Relaxed point defects in B2PAs (Pmc21)

Each is one defect in a periodic cell, named by the atoms that it adds and removes. Nearby atoms may have rearranged, and its site needn't be the most stable one. Unless it was free, the lattice is the bulk crystal's, which may come from another functional.

One interstitial As atom (As17B32P16, charge +3), loosely relaxed in r2SCAN+rVV10:
65
Lattice="-6.539 5.6687 5.4263 -6.539 5.6687 -5.4263 -6.539 -5.6687 5.4263" pbc="T T T"
As -8.173 4.702 -3.406
B -8.174 6.668 -2.766
B -9.804 3.694 -2.711
B -6.542 3.694 -2.711
As -8.172 0.82 -0.77
P -9.906 3.784 -0.758
P -6.439 3.783 -0.757
As -11.507 0.911 -0.711
As -4.84 0.914 -0.711
As -1.633 0.976 -0.66
As -11.434 6.619 -0.666
As -8.173 6.675 -0.698
B -8.171 4.71 -0.095
B -9.89 1.906 0.027
B -6.457 1.909 0.029
B -11.486 4.664 -0.039
B -13.078 7.602 0.043
B -13.078 1.949 0.067
B -3.268 1.95 0.066
B -9.815 7.607 0.067
As -8.177 2.801 0.856
As -11.449 -0.983 2.021
As -8.172 -1.004 2.03
As -4.898 -0.982 2.022
P -13.096 1.899 2.035
P -3.249 1.9 2.034
As -14.711 4.675 2.018
As -11.462 4.692 2.026
P -13.074 7.553 2.017
P -9.823 7.595 2.03
P -9.931 1.828 2.11
P -6.417 1.829 2.109
As -8.17 4.855 2.138
B -14.712 6.65 2.605
B -11.537 0.947 2.706
B -8.174 0.945 2.677
B -4.81 0.948 2.705
B -11.437 6.658 2.654
B -8.173 6.797 2.715
B -9.822 -1.954 2.77
B -6.524 -1.955 2.771
B -16.341 3.7 2.767
B -13.082 3.699 2.768
B -9.841 3.712 2.783
B -6.504 3.712 2.784
P -9.796 -1.922 4.74
P -6.548 -1.923 4.741
P -16.355 3.727 4.737
P -13.068 3.727 4.738
As -8.172 0.941 4.758
As -11.45 0.95 4.762
P -9.803 3.744 4.758
P -6.542 3.743 4.758
B -11.398 -1.005 5.387
B -8.172 -1.028 5.369
B -17.979 4.637 5.375
B -14.711 4.583 5.395
B -11.444 4.639 5.375
B -8.172 4.657 5.371
B -13.069 1.937 5.494
B -9.806 1.935 5.468
P -9.81 1.886 7.442
As -11.422 -0.976 7.452
P -13.06 1.926 7.457
B -11.447 0.99 8.081

One interstitial As atom (As17B32P16, charge -1), loosely relaxed in r2SCAN+rVV10:
65
Lattice="-6.539 5.6687 5.4263 -6.539 5.6687 -5.4263 -6.539 -5.6687 5.4263" pbc="T T T"
As -8.2 4.716 -3.39
B -8.115 6.683 -2.762
B -6.556 3.726 -2.709
B -9.79 3.667 -2.647
As -8.16 0.939 -0.687
As -11.447 0.975 -0.693
As -1.631 1.001 -0.698
P -9.812 3.741 -0.669
P -6.541 3.737 -0.745
As -11.468 6.638 -0.746
As -8.185 6.636 -0.701
B -6.383 1.843 -0.237
B -11.463 4.656 -0.092
B -3.268 1.943 0.042
B -13.076 1.959 0.049
B -8.18 4.659 -0.034
B -9.836 7.636 0.007
B -9.807 1.936 0.086
P -5.571 2.004 1.456
As -8.206 -0.953 2.03
As -4.88 -1.04 2.005
As -11.474 -0.915 2.037
P -13.108 1.921 2.026
P -3.156 1.874 2.027
As -14.759 4.687 2.04
As -11.499 4.693 1.972
As -8.295 4.925 2.049
P -13.089 7.571 1.989
P -9.859 7.654 1.97
P -9.981 1.895 2.056
As -7.52 2.419 2.066
B -11.418 6.648 2.516
B -4.691 0.858 2.627
B -11.564 1.035 2.687
B -14.731 6.649 2.654
B -8.241 6.842 2.66
B -9.868 -1.925 2.761
B -6.558 -1.929 2.757
B -8.483 0.904 2.816
B -16.391 3.695 2.76
B -13.125 3.719 2.758
B -9.878 3.739 2.761
B -6.72 4.044 2.949
As -11.334 6.53 4.533
P -9.838 -1.916 4.75
P -6.558 -1.911 4.73
P -13.103 3.746 4.734
P -9.822 3.732 4.737
P -16.377 3.765 4.727
As -8.241 0.924 4.806
As -11.489 0.968 4.757
P -6.584 3.83 4.816
B -11.448 4.62 5.345
B -11.481 -1.009 5.379
B -8.199 -1.034 5.401
B -6.578 1.964 5.426
B -17.997 4.689 5.399
B -14.734 4.651 5.375
B -8.227 4.694 5.402
B -9.843 1.942 5.509
B -13.111 1.958 5.487
As -11.521 -0.979 7.466
P -13.101 1.947 7.456
P -9.815 1.893 7.471
B -11.467 1.023 8.09

One interstitial As atom (As17B32P16, charge -3), loosely relaxed in r2SCAN+rVV10:
65
Lattice="-6.539 5.6687 5.4263 -6.539 5.6687 -5.4263 -6.539 -5.6687 5.4263" pbc="T T T"
As -8.184 4.693 -3.445
B -8.19 6.74 -2.921
B -9.796 3.647 -2.677
B -6.575 3.639 -2.699
As -8.216 6.765 -0.878
As -11.477 0.957 -0.71
As -4.913 0.954 -0.708
As -1.661 0.963 -0.727
P -6.581 3.748 -0.73
P -9.822 3.759 -0.694
As -11.434 6.609 -0.687
As -8.2 0.967 -0.614
B -8.212 4.816 -0.32
B -11.445 4.643 -0.053
B -3.3 1.959 0.009
B -9.84 7.657 0.019
B -6.526 1.944 0.09
B -9.873 1.952 0.097
B -13.101 7.555 0.071
As -7.661 5.447 1.502
As -11.52 -0.991 2.032
As -8.198 -0.956 2.017
As -4.851 -0.991 2.037
P -13.101 1.925 1.976
P -3.273 1.927 1.975
As -14.728 4.686 2.041
As -11.402 4.677 2.021
P -13.116 7.506 2.033
P -9.873 7.667 2.002
P -10.042 1.743 2.066
P -6.348 1.703 2.06
As -8.196 3.421 2.155
B -8.201 0.99 2.64
B -11.439 6.657 2.642
B -11.634 0.92 2.679
B -4.74 0.916 2.664
B -16.369 3.711 2.744
B -13.067 3.73 2.733
B -14.735 6.634 2.703
B -8.233 6.955 2.659
B -9.86 -1.898 2.753
B -6.518 -1.854 2.771
B -6.322 3.396 2.926
B -10.018 3.482 2.893
P -9.84 -1.901 4.725
P -6.551 -1.891 4.734
As -8.202 0.945 4.722
P -16.381 3.774 4.718
P -13.082 3.79 4.714
As -11.511 0.947 4.761
P -9.869 3.698 4.785
P -6.514 3.683 4.792
B -8.19 4.611 5.301
B -6.551 -3.712 5.435
B -11.492 -1.034 5.373
B -8.197 -1.01 5.377
B -14.735 4.645 5.36
B -18.006 4.655 5.385
B -11.457 4.655 5.39
B -9.835 1.903 5.497
B -13.112 2.001 5.453
As -11.509 -1.009 7.456
P -9.812 1.851 7.467
P -13.084 2.058 7.456
B -11.497 1.003 8.068

One interstitial As atom (As17B32P16, charge +2, atomic moments summing to 0.5 μB), loosely relaxed in r2SCAN+rVV10:
65
Lattice="-6.539 5.6687 5.4263 -6.539 5.6687 -5.4263 -6.539 -5.6687 5.4263" pbc="T T T"
As -8.173 4.701 -3.401
B -8.174 6.675 -2.765
B -6.533 3.698 -2.71
P -9.908 3.806 -0.759
P -6.435 3.806 -0.76
As -11.505 0.916 -0.709
As -4.84 0.918 -0.708
As -1.633 0.974 -0.667
As -11.435 6.622 -0.666
As -8.173 6.683 -0.694
B -8.172 4.702 -0.105
B -9.904 1.923 0.026
B -6.441 1.926 0.026
B -11.493 4.667 -0.048
B -13.08 7.603 0.046
B -13.082 1.949 0.065
B -3.263 1.95 0.064
B -9.821 7.611 0.066
As -8.172 2.755 0.813
As -11.445 -0.975 2.023
As -8.173 -1 2.032
As -4.903 -0.974 2.023
P -13.102 1.898 2.035
P -3.243 1.9 2.035
As -14.711 4.673 2.019
As -11.46 4.69 2.026
P -13.072 7.558 2.019
P -9.82 7.593 2.03
P -9.931 1.832 2.119
P -6.415 1.831 2.12
As -8.172 4.818 2.134
B -14.712 6.647 2.605
B -3.275 -1.97 2.718
B -8.174 0.949 2.68
B -11.545 0.961 2.704
B -4.8 0.961 2.704
B -11.436 6.658 2.654
B -8.173 6.775 2.704
B -9.819 -1.956 2.77
B -6.527 -1.957 2.771
B -16.341 3.698 2.769
B -13.082 3.697 2.77
B -9.845 3.706 2.796
B -6.501 3.706 2.796
P -9.79 -1.924 4.739
P -6.555 -1.925 4.74
P -16.363 3.724 4.739
P -13.06 3.724 4.739
As -14.711 6.468 4.655
As -8.173 0.934 4.758
As -11.449 0.953 4.761
P -9.808 3.745 4.764
P -6.538 3.744 4.764
B -11.39 -1.001 5.378
B -8.172 -1.035 5.374
B -17.978 4.642 5.381
B -14.712 4.569 5.391
B -11.445 4.643 5.381
B -8.173 4.654 5.374
B -13.064 1.942 5.493
B -9.805 1.935 5.471
P -9.812 1.89 7.444
As -11.424 -0.978 7.451
P -13.065 1.923 7.457
B -11.448 0.989 8.08

One interstitial B atom (As16B33P16, charge +1), loosely relaxed in r2SCAN+rVV10:
65
Lattice="-6.539 5.6687 5.4263 -6.539 5.6687 -5.4263 -6.539 -5.6687 5.4263" pbc="T T T"
As -8.173 4.707 -3.412
B -8.222 6.663 -2.763
B -9.792 3.696 -2.685
B -6.546 3.724 -2.672
As -11.468 0.92 -0.709
As -4.868 0.949 -0.705
As -1.634 0.938 -0.703
P -6.523 3.747 -0.697
P -9.793 3.768 -0.713
As -11.434 6.626 -0.691
As -8.179 6.613 -0.688
As -8.09 0.906 -0.6
B -8.161 4.638 -0.059
B -11.435 4.663 -0.059
B -13.09 1.922 0.048
B -3.248 1.938 0.045
B -13.084 7.603 0.046
B -6.456 1.948 0.053
B -9.929 2.001 0.097
B -9.804 7.603 0.052
B -8.906 1.357 1.479
As -8.105 -1.076 2.019
As -11.434 -0.979 2.019
As -4.883 -0.983 2.025
P -13.183 1.884 2.023
P -6.361 1.884 2.017
P -3.248 1.896 2.021
P -10.416 2.202 1.959
As -14.72 4.701 2.032
As -8.172 4.654 2.015
As -11.49 4.799 2.018
P -13.097 7.602 2.032
P -9.805 7.575 2.021
B -7.883 0.891 2.609
B -11.63 0.956 2.69
B -4.811 0.985 2.667
B -8.177 6.637 2.652
B -14.734 6.678 2.67
B -11.464 6.731 2.659
B -9.785 -1.953 2.768
B -6.486 -2.019 2.777
B -16.348 3.699 2.758
B -13.085 3.707 2.754
B -6.523 3.677 2.763
B -9.877 3.827 2.789
P -9.791 -1.924 4.74
P -6.526 -1.934 4.748
As -11.454 0.939 4.744
As -8.161 0.952 4.675
P -16.342 3.732 4.731
P -13.054 3.721 4.728
P -6.535 3.736 4.734
P -9.814 3.757 4.744
B -11.432 -1.027 5.368
B -8.163 -1.008 5.369
B -9.804 1.933 5.428
B -17.972 4.636 5.372
B -14.686 4.588 5.376
B -11.44 4.649 5.379
B -8.168 4.648 5.365
B -13.077 1.922 5.478
As -11.438 -0.989 7.446
P -13.071 1.861 7.447
P -9.811 1.894 7.431
B -11.437 0.975 8.072

One interstitial B atom (As16B33P16, charge +2, atomic moments summing to 0.6 μB), loosely relaxed in r2SCAN+rVV10:
65
Lattice="-6.539 5.6687 5.4263 -6.539 5.6687 -5.4263 -6.539 -5.6687 5.4263" pbc="T T T"
As -8.157 4.704 -3.405
B -8.184 6.658 -2.754
B -9.789 3.709 -2.698
B -6.531 3.713 -2.665
As -8.132 0.943 -0.709
As -4.88 0.949 -0.688
As -11.443 0.974 -0.675
As -1.626 0.974 -0.672
P -6.519 3.724 -0.694
P -9.967 3.825 -0.719
As -8.191 6.616 -0.669
As -11.464 6.663 -0.698
B -11.556 4.713 -0.057
B -6.514 1.929 0.042
B -8.146 4.6 -0.008
B -9.738 1.94 0.08
B -13.071 1.967 0.066
B -3.263 1.955 0.059
B -13.081 7.634 0.055
B -9.822 7.614 0.057
B -9.124 3.367 0.932
As -11.435 -0.962 2.03
As -8.165 -0.978 2.024
As -4.898 -0.962 2.019
P -13.096 1.916 2.037
P -6.538 1.904 2.016
P -3.27 1.909 2.03
As -14.712 4.7 2.023
As -11.491 4.734 2.012
P -13.076 7.58 2.026
P -9.829 7.597 2.027
P -9.797 1.816 2.072
As -8.057 4.778 2.101
B -14.708 6.668 2.65
B -11.491 0.999 2.682
B -8.146 0.977 2.679
B -4.901 1.007 2.656
B -9.811 3.724 2.661
B -11.444 6.684 2.67
B -8.189 6.751 2.688
B -6.533 -1.951 2.763
B -9.807 -1.942 2.772
B -16.331 3.71 2.767
B -13.088 3.714 2.771
B -6.488 3.696 2.784
P -9.823 -1.911 4.744
P -6.589 -1.908 4.734
P -13.081 3.746 4.739
P -9.784 3.744 4.714
P -16.333 3.753 4.737
As -11.451 0.956 4.751
As -8.168 0.952 4.75
P -6.52 3.767 4.751
B -11.43 4.644 5.344
B -11.452 -1.012 5.382
B -8.202 -1.014 5.378
B -17.96 4.67 5.387
B -14.71 4.655 5.379
B -8.163 4.664 5.36
B -13.084 1.941 5.485
B -9.804 1.945 5.459
P -9.803 1.899 7.445
As -11.415 -0.965 7.457
P -13.066 1.924 7.457
B -11.434 1.005 8.097

P in place of one B atom (As16B31P17, charge +2), loosely relaxed in r2SCAN+rVV10:
64
Lattice="-6.539 5.6687 5.4263 -6.539 5.6687 -5.4263 -6.539 -5.6687 5.4263" pbc="T T T"
As -8.172 4.703 -3.398
B -8.179 6.669 -2.77
B -6.54 3.717 -2.667
B -9.779 3.693 -2.643
As -11.447 0.956 -0.692
As -8.181 0.958 -0.696
As -1.637 0.956 -0.697
As -4.909 1.148 -0.743
P -9.801 3.742 -0.668
P -6.55 3.776 -0.692
As -11.448 6.64 -0.667
As -8.196 6.616 -0.696
B -13.081 1.933 0.047
B -9.814 1.935 0.048
B -11.448 4.652 -0.049
B -8.181 4.661 -0.05
B -13.086 7.624 0.046
B -9.81 7.624 0.044
B -6.576 1.974 0.063
B -3.241 1.974 0.062
As -11.448 -0.965 2.021
As -8.184 -0.964 2.027
P -13.082 1.89 2.015
P -9.812 1.892 2.016
P -6.55 1.919 2.033
P -3.266 1.918 2.032
As -14.727 4.711 2.016
As -11.448 4.7 2.037
As -8.168 4.712 2.017
P -13.091 7.585 2.014
P -9.803 7.586 2.013
As -4.909 -0.956 2.232
B -11.447 6.685 2.622
B -11.447 0.999 2.656
B -8.177 1.001 2.658
B -4.908 1.046 2.681
B -13.098 3.702 2.727
B -9.797 3.704 2.728
B -14.711 6.671 2.659
B -8.184 6.671 2.658
B -9.816 -1.951 2.758
B -6.577 -1.976 2.782
B -16.354 3.723 2.76
B -6.54 3.724 2.761
P -9.805 -1.893 4.733
As -8.161 0.947 4.732
As -11.447 0.952 4.727
P -13.23 3.663 4.683
P -9.665 3.663 4.684
P -16.37 3.758 4.734
P -6.524 3.758 4.735
P -6.555 -1.928 4.757
B -11.447 -1.009 5.375
B -8.175 -1.008 5.376
B -17.986 4.664 5.375
B -14.751 4.666 5.381
P -11.448 4.675 5.394
B -8.144 4.665 5.381
B -13.088 1.912 5.483
B -9.807 1.912 5.484
As -11.447 -0.964 7.446
P -13.082 1.896 7.457
P -9.812 1.896 7.458
B -11.447 0.997 8.087

P in place of one B atom (As16B31P17, charge +1, atomic moments summing to 0.4 μB), loosely relaxed in r2SCAN+rVV10:
64
Lattice="-6.539 5.6687 5.4263 -6.539 5.6687 -5.4263 -6.539 -5.6687 5.4263" pbc="T T T"
As -8.171 4.701 -3.396
B -8.181 6.669 -2.771
B -9.789 3.698 -2.65
B -6.541 3.718 -2.662
As -11.447 0.95 -0.694
As -8.178 0.958 -0.69
As -1.639 0.958 -0.69
As -4.908 1.177 -0.731
P -9.811 3.74 -0.67
P -6.554 3.781 -0.689
As -11.448 6.637 -0.664
As -8.199 6.611 -0.694
B -8.188 4.655 -0.055
B -13.075 1.933 0.044
B -9.819 1.934 0.043
B -11.448 4.653 -0.03
B -13.086 7.629 0.046
B -9.81 7.628 0.045
B -6.574 1.988 0.065
B -3.243 1.988 0.065
As -11.447 -0.964 2.022
As -8.184 -0.968 2.029
P -13.085 1.891 2.013
P -9.809 1.893 2.013
P -6.548 1.922 2.033
P -3.269 1.922 2.033
As -14.729 4.708 2.015
As -8.166 4.709 2.015
P -13.091 7.589 2.017
P -9.804 7.589 2.016
As -11.449 4.696 2.081
As -4.909 -0.96 2.164
B -11.447 6.701 2.635
B -11.447 1.003 2.657
B -8.176 1 2.656
B -4.908 1.034 2.676
B -13.124 3.691 2.743
B -9.772 3.692 2.743
B -14.712 6.672 2.661
B -8.183 6.673 2.661
B -9.814 -1.951 2.764
B -6.567 -1.972 2.776
B -16.355 3.725 2.765
B -6.541 3.725 2.765
P -9.801 -1.888 4.737
As -8.157 0.942 4.733
As -11.447 0.967 4.734
P -13.315 3.641 4.685
P -9.579 3.641 4.685
P -16.378 3.763 4.738
P -6.517 3.763 4.738
P -6.545 -1.93 4.756
P -11.447 4.655 5.303
B -11.447 -0.999 5.375
B -8.167 -1.014 5.371
B -17.987 4.661 5.37
B -14.78 4.661 5.386
B -8.115 4.661 5.387
B -13.107 1.91 5.483
B -9.788 1.91 5.484
As -11.448 -0.963 7.451
P -13.086 1.899 7.455
P -9.808 1.899 7.455
B -11.447 1.001 8.082

As in place of one B atom (As17B31P16, charge +2), loosely relaxed in r2SCAN+rVV10:
64
Lattice="-6.539 5.6687 5.4263 -6.539 5.6687 -5.4263 -6.539 -5.6687 5.4263" pbc="T T T"
As -8.175 4.702 -3.401
B -8.181 6.667 -2.773
B -6.542 3.72 -2.669
B -9.775 3.689 -2.629
As -4.909 1.214 -0.761
As -11.446 0.953 -0.694
As -8.177 0.953 -0.698
As -1.64 0.953 -0.7
P -9.796 3.734 -0.659
P -6.557 3.789 -0.693
As -11.449 6.647 -0.657
As -8.205 6.608 -0.698
B -13.082 1.926 0.046
B -9.812 1.927 0.047
B -11.448 4.649 -0.044
B -8.186 4.663 -0.049
B -13.088 7.629 0.045
B -9.809 7.629 0.044
B -6.581 1.991 0.062
B -3.236 1.991 0.06
As -11.447 -0.965 2.02
As -8.18 -0.966 2.025
P -13.083 1.884 2.01
P -9.81 1.886 2.011
P -6.549 1.92 2.032
P -3.267 1.92 2.031
As -14.729 4.712 2.012
As -11.448 4.699 2.048
As -8.166 4.712 2.013
P -13.093 7.589 2.01
P -9.801 7.589 2.008
As -4.908 -0.953 2.297
B -11.447 6.695 2.614
B -11.446 0.999 2.654
B -8.175 0.998 2.654
B -4.908 1.053 2.695
B -13.108 3.694 2.719
B -9.788 3.696 2.72
B -14.71 6.671 2.658
B -8.185 6.671 2.657
B -6.58 -1.981 2.795
B -9.813 -1.949 2.756
B -16.356 3.725 2.759
B -6.54 3.726 2.76
P -9.798 -1.88 4.732
As -8.153 0.938 4.73
As -11.447 0.954 4.725
P -13.278 3.633 4.665
P -9.616 3.633 4.666
P -16.379 3.761 4.733
P -6.516 3.761 4.734
P -6.559 -1.936 4.766
B -11.447 -1.005 5.373
B -8.17 -1.006 5.377
B -17.986 4.664 5.375
B -14.765 4.659 5.377
As -11.448 4.688 5.405
B -8.13 4.659 5.377
B -13.098 1.9 5.481
B -9.797 1.9 5.482
As -11.448 -0.965 7.445
P -13.082 1.895 7.457
P -9.812 1.896 7.458
B -11.447 0.995 8.085

As in place of one B atom (As17B31P16, charge +1, atomic moments summing to 0.5 μB), loosely relaxed in r2SCAN+rVV10:
64
Lattice="-6.539 5.6687 5.4263 -6.539 5.6687 -5.4263 -6.539 -5.6687 5.4263" pbc="T T T"
As -8.175 4.7 -3.399
B -8.182 6.667 -2.773
B -6.543 3.72 -2.664
B -9.786 3.694 -2.636
As -11.447 0.95 -0.695
As -8.175 0.956 -0.691
As -1.643 0.956 -0.692
As -4.909 1.243 -0.748
P -9.806 3.733 -0.662
P -6.56 3.79 -0.691
As -11.448 6.645 -0.653
As -8.209 6.602 -0.695
B -8.192 4.656 -0.056
B -13.077 1.927 0.043
B -9.818 1.928 0.043
B -11.448 4.65 -0.026
B -13.087 7.634 0.046
B -9.809 7.634 0.046
B -6.58 2.003 0.066
B -3.238 2.003 0.065
As -11.447 -0.963 2.021
As -8.18 -0.969 2.027
P -13.086 1.885 2.007
P -9.808 1.886 2.007
P -6.548 1.924 2.035
P -3.269 1.925 2.035
As -14.732 4.711 2.009
As -8.163 4.711 2.008
P -13.092 7.592 2.013
P -9.802 7.592 2.012
As -11.448 4.695 2.088
As -4.909 -0.952 2.239
B -11.447 6.712 2.629
B -11.447 1.003 2.656
B -8.174 0.998 2.654
B -4.908 1.045 2.693
B -13.134 3.683 2.73
B -9.762 3.684 2.73
B -14.71 6.672 2.661
B -8.186 6.672 2.66
B -6.57 -1.976 2.791
B -9.812 -1.948 2.762
B -16.356 3.728 2.764
B -6.539 3.729 2.764
P -9.795 -1.878 4.735
As -8.148 0.933 4.732
As -11.447 0.97 4.732
P -13.365 3.602 4.659
P -9.53 3.602 4.658
P -16.385 3.767 4.736
P -6.51 3.767 4.736
P -6.549 -1.937 4.765
As -11.447 4.661 5.321
B -11.447 -0.997 5.371
B -8.163 -1.013 5.371
B -17.987 4.662 5.37
B -14.788 4.657 5.382
B -8.107 4.657 5.382
B -13.116 1.895 5.483
B -9.779 1.895 5.484
As -11.448 -0.962 7.446
P -13.086 1.898 7.457
P -9.808 1.899 7.458
B -11.447 0.999 8.081

B in place of one P atom (As40B81P39, charge -2), relaxed in r2SCAN+rVV10:
160
Lattice="13.078 0 0 6.539 5.6687 -10.8526 6.539 11.3373 5.4263" pbc="T T T"
As 11.437 4.712 -8.821
As 14.718 4.712 -8.822
As 8.16 4.758 -8.818
As 17.995 4.756 -8.818
P 9.764 7.57 -8.818
P 13.078 7.576 -8.821
P 16.392 7.57 -8.818
B 19.617 7.58 -8.828
B 11.428 6.684 -8.197
B 14.73 6.684 -8.197
B 8.042 6.76 -8.244
B 18.116 6.758 -8.245
B 19.618 9.234 -8.14
B 9.802 9.387 -8.099
B 13.078 9.391 -8.094
B 16.355 9.386 -8.099
As 8.155 6.646 -6.152
As 18.002 6.645 -6.154
P 6.538 3.768 -6.117
P 9.801 3.767 -6.114
P 13.077 3.762 -6.109
P 16.353 3.767 -6.114
As 11.436 6.634 -6.115
As 14.721 6.634 -6.114
P 9.803 9.425 -6.116
P 13.077 9.427 -6.111
P 16.352 9.425 -6.116
P 19.617 9.401 -6.147
As 11.444 12.301 -6.112
As 14.714 12.301 -6.111
As 17.985 12.29 -6.117
As 21.252 12.292 -6.116
P 13.077 15.106 -6.104
P 16.34 15.102 -6.105
P 19.616 15.098 -6.107
P 22.891 15.102 -6.105
B 4.907 4.681 -5.484
B 8.17 4.681 -5.483
B 11.44 4.667 -5.477
B 14.714 4.666 -5.476
B 11.439 10.331 -5.481
B 14.716 10.331 -5.481
B 17.993 10.321 -5.487
B 21.24 10.322 -5.485
B 14.711 16.011 -5.47
B 17.98 16.003 -5.476
B 21.252 16.003 -5.476
B 24.521 16.011 -5.471
B 9.795 7.614 -5.382
B 13.078 7.615 -5.38
B 16.362 7.614 -5.383
B 19.617 7.616 -5.364
B 13.079 13.291 -5.379
B 16.353 13.286 -5.38
B 19.618 13.283 -5.38
B 22.884 13.287 -5.379
P 3.265 1.909 -3.391
P 6.539 1.911 -3.396
P 9.812 1.909 -3.391
P 13.077 1.908 -3.389
As 4.903 4.711 -3.405
As 8.175 4.711 -3.403
As 11.446 4.704 -3.395
As 14.709 4.703 -3.393
P 6.539 7.576 -3.396
P 9.806 7.576 -3.399
P 13.078 7.575 -3.396
P 16.35 7.576 -3.4
As 8.17 10.373 -3.405
As 11.442 10.377 -3.401
As 14.714 10.376 -3.4
As 17.985 10.373 -3.406
P 19.617 13.248 -3.397
P 13.078 13.257 -3.396
P 16.346 13.253 -3.397
P 22.887 13.254 -3.396
B 8.173 6.674 -2.759
B 11.442 6.673 -2.761
B 14.716 6.673 -2.761
B 17.985 6.674 -2.759
B 11.446 12.345 -2.766
B 14.713 12.344 -2.766
B 17.981 12.341 -2.765
B 21.254 12.342 -2.764
B 3.273 3.722 -2.662
B 6.54 3.724 -2.666
B 9.807 3.722 -2.661
B 9.807 9.388 -2.665
B 13.078 9.388 -2.665
B 16.351 9.387 -2.666
B 19.618 9.386 -2.661
B 13.079 15.068 -2.675
B 16.332 15.067 -2.672
B 19.617 15.061 -2.667
B 22.902 15.068 -2.672
B 13.078 3.716 -2.645
As 1.601 0.98 -0.657
As 4.898 0.967 -0.679
As 8.181 0.967 -0.679
As 11.476 0.981 -0.657
P 13.077 3.724 -0.654
P 3.264 3.757 -0.679
P 6.538 3.761 -0.682
P 9.813 3.757 -0.678
As 4.904 6.629 -0.683
As 8.174 6.629 -0.683
As 11.444 6.619 -0.679
As 14.712 6.619 -0.68
P 9.806 9.427 -0.682
P 13.077 9.425 -0.682
P 16.348 9.427 -0.683
P 19.616 9.429 -0.682
As 11.443 12.302 -0.685
As 14.713 12.302 -0.685
As 17.982 12.3 -0.684
As 21.251 12.301 -0.683
B 6.539 1.948 0.049
B 4.901 4.662 -0.048
B 8.176 4.662 -0.048
B 11.449 4.655 -0.041
B 14.706 4.655 -0.041
B 8.173 10.334 -0.046
B 11.442 10.333 -0.049
B 14.712 10.333 -0.05
B 17.982 10.333 -0.045
B 13.078 13.293 0.047
B 3.261 1.946 0.053
B 9.817 1.946 0.053
B 6.539 7.618 0.052
B 9.811 7.616 0.051
B 13.078 7.614 0.05
B 16.345 7.616 0.05
B 9.809 13.292 0.05
B 16.347 13.292 0.05
B 19.616 13.288 0.053
B 13.078 1.952 0.205
As 4.897 4.704 2.03
As 8.18 4.702 2.03
As 11.478 4.67 2.037
As 14.678 4.67 2.037
P 6.539 7.579 2.033
P 9.814 7.573 2.033
P 13.078 7.569 2.033
P 16.342 7.573 2.032
As 8.172 10.381 2.035
As 11.441 10.376 2.031
As 14.711 10.375 2.031
As 17.98 10.382 2.035
B 4.905 6.672 2.661
B 8.175 6.672 2.661
B 11.445 6.654 2.655
B 14.714 6.654 2.656
B 8.173 12.344 2.681
B 11.444 12.344 2.666
B 14.713 12.344 2.666
B 17.983 12.344 2.681
B 6.538 9.389 2.765
B 9.807 9.387 2.765
B 13.077 9.384 2.762
B 16.348 9.386 2.764
